Relaxed structures: amorphous Zr58La25Nb17 oxide

A learned potential made each cell by melting and quenching, and DFT then relaxed it at 0 K.

A cell of the glass, with its volume free (La8Nb6O65Zr19), relaxed in r2SCAN+rVV10:
98
Lattice="10.895 0 0 0 10.895 0 0 0 10.895" pbc="T T T"
O 8.229 6.161 0.047
O 5.107 7.002 0.171
O 10.512 7.816 0.165
O 7.878 2.366 0.476
O 6.083 4.389 0.487
O 3.544 4.544 0.595
O 2.228 7.423 0.637
La 7.199 8.305 0.623
O 4.285 9.668 0.804
O 7.28 10.74 1.086
Zr 8.073 4.332 1.166
Nb 1.924 5.346 1.312
O 4.132 2.208 1.545
O 0.072 10.028 1.465
Zr 6.185 1.523 1.707
Zr 5.027 5.573 1.828
La 0.226 1.613 1.896
Zr 0.701 8.209 2.118
O 0.336 6.163 2.172
O 1.555 3.72 2.309
O 6.941 5.873 2.497
O 5.344 7.848 2.507
Nb 4.261 9.387 2.645
O 6.93 3.095 2.681
O 9.369 3.906 2.745
O 3.077 6.123 2.659
O 8.24 8.24 2.789
O 2.391 9.179 2.833
O 5.042 0.155 2.902
O 9.423 1.108 3.15
Zr 3.239 2.581 3.394
O 1.903 0.971 3.491
O 4.478 4.305 3.476
Nb 6.894 7.399 3.85
O 7.007 0.955 4.064
Zr 8.363 2.598 4.101
O 0.212 8.661 4.061
La 0.139 4.901 4.284
La 8.868 10.083 4.271
O 6.513 9.12 4.58
O 3.956 9.683 4.748
Zr 1.828 10.156 4.718
O 4.319 1.821 4.848
Nb 3.478 5.477 4.805
O 5.039 6.631 4.787
O 2.363 3.776 4.878
O 10.466 2.823 5.025
O 1.948 6.499 5.047
O 7.962 6.621 5.108
Zr 5.527 0.204 5.166
O 0.052 10.756 5.555
O 7.763 3.772 5.753
O 8.556 1.243 6.001
O 10.048 5.587 6.312
O 2.591 0.458 6.377
Zr 10.497 1.553 6.502
O 8.76 9.134 6.52
La 10.786 7.897 6.563
O 2.031 8.966 6.588
O 3.644 5.2 6.741
La 4.419 8.069 6.658
Zr 8.147 5.589 6.828
La 3.309 2.63 6.927
O 5.956 9.924 6.967
O 5.587 1.61 7.081
Zr 7.511 2.42 7.37
O 6.535 7.055 7.539
O 1.204 3.781 7.932
Zr 7.619 8.775 8.043
Nb 1.959 10.403 8.016
O 0.946 1.236 8.147
O 9.489 2.453 8.159
O 7.297 4.258 8.235
O 0.183 9.669 8.238
O 8.946 6.981 8.386
Zr 2.186 5.474 8.51
O 0.716 6.731 8.464
O 3.757 9.58 8.461
O 7.376 0.715 8.637
Zr 5.305 0.135 8.717
O 3.651 6.897 8.821
O 3.47 1.177 8.956
O 3.857 3.825 9.099
La 5.652 5.481 9.345
Zr 0.19 2.838 9.436
O 6.101 9.271 9.536
O 8.737 9.519 9.824
Zr 10.058 6.182 9.968
O 1.914 9.792 10.029
O 1.203 5.099 10.349
Zr 3.549 8.35 10.32
Zr 10.79 9.71 10.308
Zr 8.236 0.681 10.41
O 10.271 0.946 10.483
O 5.44 1.448 10.475
Nb 3.704 2.506 10.502
O 9.792 4.111 10.517
O 1.836 2.306 10.721

A cell of the glass, with its volume free (La9Nb5O66Zr20), relaxed in r2SCAN+rVV10:
100
Lattice="10.9943 0 0 0 10.9943 0 0 0 10.9943" pbc="T T T"
O 10.912 3.655 0.048
O 7.678 1.79 0.139
O 3.819 5.259 0.544
La 2.352 3.324 0.719
Zr 2.756 7.023 0.811
O 9.507 9.952 1.001
La 2.24 10.43 1.086
Zr 10.256 5.37 1.285
O 6.302 5.964 1.372
O 4.233 8.746 1.399
O 9.799 1.531 1.454
Zr 7.994 0.394 1.626
O 1.271 5.579 1.599
O 5.645 0.608 1.709
O 9.926 7.373 1.655
O 8.61 4.303 1.808
O 1.555 1.563 1.982
O 7.089 9.471 2.062
O 4.265 3.234 2.217
Zr 4.932 5.179 2.534
O 1.706 8.163 2.46
O 3.395 6.345 2.8
Zr 9.907 8.996 2.814
Zr 5.257 9.684 2.855
O 0.61 10.243 3.089
Zr 10.961 1.291 3.165
O 7.473 1.849 3.188
Zr 5.377 1.92 3.278
O 3.212 10.312 3.366
O 9.251 10.973 3.371
O 10.453 5.479 3.635
Zr 1.402 6.391 3.554
Zr 8.222 3.779 3.67
O 10.083 2.958 3.939
O 6.078 3.811 3.902
O 7.6 5.866 3.949
O 5.695 8.203 4.24
O 8.497 8.684 4.339
O 5.557 0.128 4.409
O 0.094 8 4.368
Nb 1.888 9.365 4.364
O 1.644 4.436 4.556
O 1.069 1.324 4.916
Nb 7.354 7.335 4.931
O 2.49 7.585 4.906
O 4.101 2.201 4.982
O 4.782 5.633 4.978
La 7.844 0.075 5.181
Nb 10.66 4.531 5.356
Zr 2.215 2.771 5.644
O 8.791 4.205 5.722
Nb 5.237 3.957 5.86
Zr 4.288 7.6 5.868
O 3.708 9.633 5.92
O 0.894 9.767 5.959
O 6.4 2.278 6.094
Zr 4.645 0.385 6.394
O 9.084 1.552 6.363
O 0.04 6.03 6.396
O 8.676 7.063 6.384
Zr 10.455 8.189 6.379
O 6.213 7.285 6.608
O 0.487 3.349 6.69
O 3.649 3.933 6.852
O 9.244 9.809 6.865
O 6.342 10.387 6.952
O 2.562 1.238 7.105
O 6.307 4.641 7.217
La 10.952 0.628 7.26
Zr 8.028 2.896 7.433
O 3.438 7.08 7.553
Zr 7.489 6.443 8.024
O 0.315 8.095 8.211
O 4.671 0.973 8.442
O 8.495 4.741 8.473
Zr 7.753 10.34 8.513
O 7.254 1.44 8.613
O 9.817 2.573 8.715
La 0.081 4.735 8.866
Zr 2.308 8.161 8.92
O 2.513 10.19 8.94
O 7.952 8.234 9.034
Nb 2.795 1.163 9.081
La 4.064 5.135 9.083
O 2.444 3.077 9.294
O 9.547 10.873 9.348
O 6.251 6.129 9.561
O 1.857 6.094 9.735
O 1.003 0.991 10.081
O 5.495 3.297 10.113
O 3.937 7.63 10.119
Zr 5.785 1.312 10.243
O 6.563 10.318 10.173
La 10.083 8.401 10.364
Zr 10.128 1.641 10.471
O 9.653 6.004 10.467
O 3.691 1.093 10.824
La 7.377 4.374 10.781
O 1.455 8.488 10.852
La 6.108 8.05 10.963

A cell of the glass, with its volume free (La8Nb6O65Zr19), relaxed in r2SCAN+rVV10:
98
Lattice="10.9164 0 0 0 10.9164 0 0 0 10.9164" pbc="T T T"
O 0.828 3.616 0.049
O 5.202 5.918 0.127
O 9.252 1.87 0.269
O 4.7 3.306 0.278
O 1.496 6.753 0.336
Nb 3.868 9.72 0.286
La 7.981 10.345 0.391
Nb 7.293 6.627 0.604
O 10.322 9.836 0.774
O 3.689 7.894 0.946
O 9.055 7.063 1.097
O 5.599 10.135 1.094
Zr 5.619 1.722 1.204
O 6.94 3.563 1.424
O 2.979 5.03 1.375
O 2.657 10.357 1.459
O 2.476 2.304 1.689
Zr 0.782 0.096 1.947
O 9.925 4.48 1.896
Zr 8.689 2.776 2.004
Zr 5.085 4.835 1.986
O 7.344 0.966 2.145
Zr 1.059 3.889 2.106
O 6.709 6.151 2.336
Zr 2.364 7.233 2.538
O 10.879 2.117 2.608
O 1.14 8.811 2.714
O 4.683 0.698 2.95
O 4.854 3.07 2.957
O 7.79 9.108 3.011
O 1.004 5.737 3.14
Zr 5.889 9.995 3.221
O 4.112 6.126 3.319
La 9.638 6.591 3.368
Nb 3.338 1.963 3.629
O 1.956 0.624 3.676
O 10.309 10.756 3.695
O 4.375 8.863 3.76
O 8.638 2.503 4.03
O 2.129 3.533 3.957
O 2.302 7.394 4.642
Zr 8.726 9.87 4.638
Zr 10.509 1.799 4.676
O 8.58 5.272 4.892
La 1.389 9.563 4.945
O 6.749 10.705 4.901
Zr 4.491 7.282 5.015
O 5.791 4.414 5.112
O 10.081 8.398 5.07
La 6.662 2.179 5.204
Zr 1.767 5.235 5.217
O 3.911 1.828 5.413
O 6.482 7.215 5.523
O 10.839 3.565 5.599
O 0.071 6.129 5.795
O 9.155 0.682 5.892
Nb 7.042 5.43 5.958
O 0.926 0.984 6.064
O 3.489 5.91 6.164
O 2.316 3.879 6.775
O 4.541 8.455 6.775
O 8.491 9.258 6.791
O 7.836 3.822 6.892
Zr 9.797 4.658 6.927
Zr 2.426 1.807 7.01
Zr 10.234 7.669 7.167
O 8.495 6.46 7.259
O 1.131 8.748 7.274
O 7.215 1.398 7.505
O 3.178 10.844 7.51
Nb 8.53 0.052 7.663
Zr 3.879 4.784 7.822
O 5.875 5.47 7.8
O 4.529 2.839 8.148
Zr 3.047 8.839 8.055
O 10.87 5.95 8.194
La 6.558 7.885 8.178
La 5.253 0.557 8.6
O 10.017 0.356 8.839
O 9.677 3.584 8.776
O 3.449 6.837 8.84
O 1.698 2.12 8.87
O 7.337 10.125 8.882
La 7.035 3.547 9.22
O 10.006 8.355 9.157
O 4.664 9.307 9.382
O 2.939 4.552 9.652
Zr 10.713 2.209 9.846
O 2.195 9.304 9.932
Zr 0.269 9.786 9.918
O 7.927 5.467 10.173
O 6.64 1.43 10.37
La 10.382 5.814 10.376
O 3.988 0.843 10.623
Zr 2.857 2.626 10.61
O 6.922 8.185 10.62
Nb 3.25 6.209 10.657
O 0.918 0.762 10.893

A cell of the glass, with its volume free (La8Nb6O65Zr19), relaxed in r2SCAN+rVV10:
98
Lattice="10.9155 0 0 0 10.9155 0 0 0 10.9155" pbc="T T T"
Zr 5.453 0.115 0.102
O 2.252 4.271 0.232
O 0.027 5.66 0.155
Zr 8.174 1.975 0.287
Zr 4.02 3.201 0.288
O 9.206 3.934 0.365
O 0.973 10.864 0.429
O 5.984 2.05 0.466
O 9.205 8.097 0.602
O 5.15 4.789 0.67
Zr 1.85 6.331 0.829
O 7.516 10.797 0.808
Zr 7.291 8.509 0.96
Zr 2.44 9.523 1.029
Zr 9.273 5.876 1.357
O 5.62 7.319 1.355
O 4.417 9.913 1.474
O 0.639 2.71 1.768
O 2.714 7.756 2.022
Zr 0.277 0.642 2.162
Zr 6.254 5.517 2.162
O 8.618 1.847 2.297
O 8.049 4.545 2.475
O 7.867 6.991 2.489
O 1.508 5.315 2.638
O 9.685 10.247 2.585
O 3.283 3.329 2.807
O 1.637 10.209 2.82
O 10.469 6.822 2.942
O 7.063 9.291 2.902
O 5.713 3.643 3.011
Nb 7.957 0.128 3.213
La 4.617 8.387 3.375
O 6.213 1.008 3.466
Nb 1.432 3.296 3.508
Zr 9.061 8.226 3.724
Zr 7.546 3.07 3.815
O 5.111 5.921 3.799
O 1.012 1.525 3.974
O 10.824 4.222 4.254
Nb 0.944 6.263 4.268
Nb 4.35 4.077 4.393
O 8.454 1.408 4.665
O 2.539 7.295 4.733
O 2.34 4.6 4.821
O 8.432 9.922 4.798
O 3.935 10.321 4.788
O 10.838 8.293 5.037
Zr 4.985 0.995 5.073
O 8.309 4.317 5.167
O 8.426 7.202 5.236
O 3.589 2.469 5.322
La 1.518 10.225 5.331
O 5.943 3.24 5.408
O 5.27 7.834 5.768
O 0.235 5.918 6.016
La 6.78 5.824 6.114
O 4.338 5.227 6.181
Zr 9.99 4.114 6.28
Zr 8.668 0.264 6.449
O 10.609 0.297 6.4
Nb 3.589 7.145 6.448
O 6.365 0.51 6.463
O 0.625 2.879 6.731
Zr 9.856 7.583 6.807
O 2.536 8.758 6.948
O 8.937 2.425 7.037
La 2.586 3.808 7.41
O 8.433 8.925 7.407
O 9.042 5.751 7.488
O 3.382 1.13 7.677
O 2.411 6.212 7.697
La 6.066 9.424 7.836
La 6.05 2.495 8.044
O 4.476 7.683 8.166
Zr 10.515 1.706 8.261
O 6.653 5.056 8.336
O 0.16 8.062 8.354
O 8.935 0.342 8.539
O 0.894 10.868 8.623
O 10.337 3.865 8.85
Zr 2.184 7.984 8.911
O 5.665 0.424 9.085
Nb 2.539 0.654 9.217
O 4.259 3.51 9.246
Zr 8.471 4.785 9.312
O 1.496 2.36 9.359
O 7.71 2.945 9.485
O 3.141 9.746 9.779
La 5.349 6.403 9.912
La 10.121 9.624 9.933
O 6.313 8.899 10.145
O 3.099 6.663 10.219
O 10.06 1.604 10.518
Zr 0.332 3.524 10.75
O 7.733 6.05 10.814
O 1.202 8.215 10.819
O 3.517 1.181 10.908

A cell of the glass, with its volume free (La9Nb5O66Zr20), relaxed in r2SCAN+rVV10:
100
Lattice="11.0885 0 0 0 11.0885 0 0 0 11.0885" pbc="T T T"
O 8.752 1.45 0.331
Zr 8.01 3.323 0.324
O 9.838 8.279 0.418
O 4.729 7.633 0.473
La 10.792 5.976 0.656
O 4.089 2.413 0.856
O 6.64 4.772 1.138
Zr 7.039 0.086 1.228
Zr 2.248 3.601 1.222
Zr 6.594 6.87 1.179
O 2.563 9.875 1.214
O 3.962 5.117 1.327
O 9.694 3.925 1.439
O 1.722 7.275 1.392
Zr 10.471 0.831 1.461
O 1.266 1.859 1.577
O 7.053 8.976 1.557
O 5.033 10.34 1.71
O 6.645 2.207 1.887
O 0.049 10.034 1.865
Nb 5.342 3.626 2.058
O 8.479 6.748 2.093
O 8.797 10.808 2.217
O 1.026 4.699 2.361
Zr 9.151 8.746 2.371
La 3.163 0.648 2.531
Zr 1.524 8.801 2.779
O 3.434 3.348 3.081
O 5.847 7.16 3.12
O 10.241 1.622 3.277
Nb 5.732 9.193 3.261
Zr 10.543 3.642 3.382
O 3.815 8.615 3.387
O 6.533 11.041 3.405
O 10.709 8.057 3.498
La 3.71 6.046 3.636
O 5.708 4.434 3.661
O 7.715 8.783 4.033
O 1.958 10.302 4.099
O 8.629 3.451 4.161
O 1.96 7.427 4.444
La 8.281 1.147 4.489
O 10.338 5.362 4.53
O 3.998 1.353 4.64
O 1.095 2.943 4.568
La 7.836 5.566 4.618
Nb 2.844 2.92 5.051
O 5.168 9.684 5.118
Zr 0.07 6.982 5.276
Zr 3.122 9.177 5.401
O 3.286 4.639 5.615
O 6.505 2.048 5.851
O 9.469 10.326 5.923
Zr 5.233 0.523 6.129
O 9.394 7.508 6.1
Zr 7.771 8.724 6.066
O 6.546 7.121 6.151
O 0.92 8.75 6.33
O 2.65 2.181 6.803
O 6.913 10.547 6.76
O 3.381 10.738 6.759
O 3.514 7.829 6.875
O 8.357 4.777 6.962
O 0.64 6.12 7.224
Nb 10.803 10.006 7.173
O 0.144 0.728 7.679
La 6.895 3.112 7.914
Zr 9.971 5.06 8.034
Zr 2.277 0.626 8.209
O 5.458 0.974 8.189
La 2.419 4.189 8.185
La 5.476 7.207 8.227
Zr 1.909 7.691 8.174
O 7.572 8.695 8.18
O 11.061 3.385 8.254
O 1.487 9.793 8.41
O 8.309 1.034 8.48
O 4.692 3.589 8.564
O 10.112 9.163 8.64
Nb 6.853 10.595 8.827
O 3.373 6.219 8.942
O 5.355 9.377 9.073
Zr 10.017 1.797 9.193
O 2.525 2.298 9.455
O 9.583 6.281 9.535
O 8.934 3.604 9.586
Zr 8.679 8.101 9.811
O 3.347 0.083 9.892
Zr 4.567 1.984 9.916
O 0.984 7.127 9.903
O 2.974 8.478 9.954
O 6.426 2.839 10.279
O 7.049 7.011 10.286
O 7.941 10.063 10.338
O 11.07 0.674 10.478
O 5.852 0.263 10.59
La 0.832 9.475 10.689
O 1.781 4.797 10.778
Zr 4.314 9.685 10.892
Zr 2.973 6.605 10.967

A cell of the glass, with its volume free (La8Nb6O65Zr19), relaxed in r2SCAN+rVV10:
98
Lattice="10.9101 0 0 0 10.9101 0 0 0 10.9101" pbc="T T T"
Nb 7.641 3.513 0.087
O 8.372 1.801 0.201
O 6.158 5.13 0.161
O 1.963 9.148 0.282
O 10.274 9.195 0.324
O 3.984 6.746 0.631
O 0.656 4.367 0.713
O 6.323 7.896 0.73
O 5.314 0.021 0.791
O 3.104 3.838 0.832
Zr 2.264 5.734 0.878
O 3.011 1.272 1.001
O 5.789 2.696 1.118
Zr 1.254 2.493 1.19
O 0.518 6.903 1.211
Zr 9.884 5.343 1.397
O 8.561 6.855 1.408
La 4.129 8.939 1.393
Nb 4.614 1.273 2.02
O 7.93 4.238 1.998
O 10.324 2.329 2.097
Zr 6.532 6.39 2.176
Zr 0.354 8.828 2.239
La 8.625 0.593 2.305
O 9.183 9.318 2.751
O 0.66 10.766 2.832
O 2.274 8.426 2.931
O 2.572 5.703 2.984
O 6.418 1.057 3.159
O 1.777 2.528 3.224
O 5.535 4.952 3.153
O 5.04 7.611 3.193
O 3.807 10.891 3.282
O 4.539 2.657 3.449
Zr 6.658 3.218 3.425
O 10.406 4.968 3.377
O 7.599 6.816 3.915
Zr 10.525 3.001 4.017
Zr 3.261 4.164 4.041
O 8.592 2.326 4.122
O 10.676 7.62 4.075
Zr 1.881 0.569 4.279
Zr 3.323 7.429 4.304
Zr 8.796 8.343 4.447
O 1.502 4.173 5.14
O 7.548 9.982 5.057
Zr 0.231 5.806 5.207
La 5.377 10.864 5.156
O 6.567 3.769 5.305
O 3.927 5.653 5.268
O 0.46 1.696 5.438
O 3.365 1.525 5.541
O 1.8 9.889 5.475
O 4.39 8.615 5.719
La 6.195 6.047 5.752
O 1.807 7.011 5.753
O 10.03 4.051 5.911
O 9.846 9.514 6.059
O 7.867 7.733 6.457
Zr 0.762 8.722 6.646
O 10.437 6.932 6.827
La 7.935 2.93 6.949
O 5.698 1.565 7.003
Nb 0.584 2.985 7.048
Nb 8.088 9.733 7.01
O 3.808 3.912 7.185
Nb 3.886 2.103 7.275
O 7.729 5.155 7.462
O 6.182 9.656 7.481
O 1.197 4.675 7.689
Nb 4.274 8.841 7.68
O 3.766 10.68 7.716
O 8.134 0.557 7.835
O 1.926 1.876 7.849
O 4.861 6.907 7.831
Zr 2.825 5.834 7.934
O 2.489 8.036 7.915
O 10.116 2.425 8.093
Zr 8.784 6.701 8.06
O 8.849 9 8.577
O 0.622 9.618 8.603
O 4.152 1.934 9.355
O 6.607 3.021 9.44
O 4.092 5.158 9.41
O 7.259 7.193 9.367
La 6.175 0.373 9.457
La 9.779 0.305 9.608
O 4.642 8.884 9.63
La 2.46 0.15 9.758
O 1.868 6.353 9.759
O 9.875 7.001 9.803
Zr 5.376 6.798 9.957
Zr 0.718 8.039 10.007
Zr 4.672 3.587 10.472
O 9.072 4.521 10.527
O 0.692 1.32 10.572
Zr 8.317 8.267 10.81
O 7.844 10.218 10.755
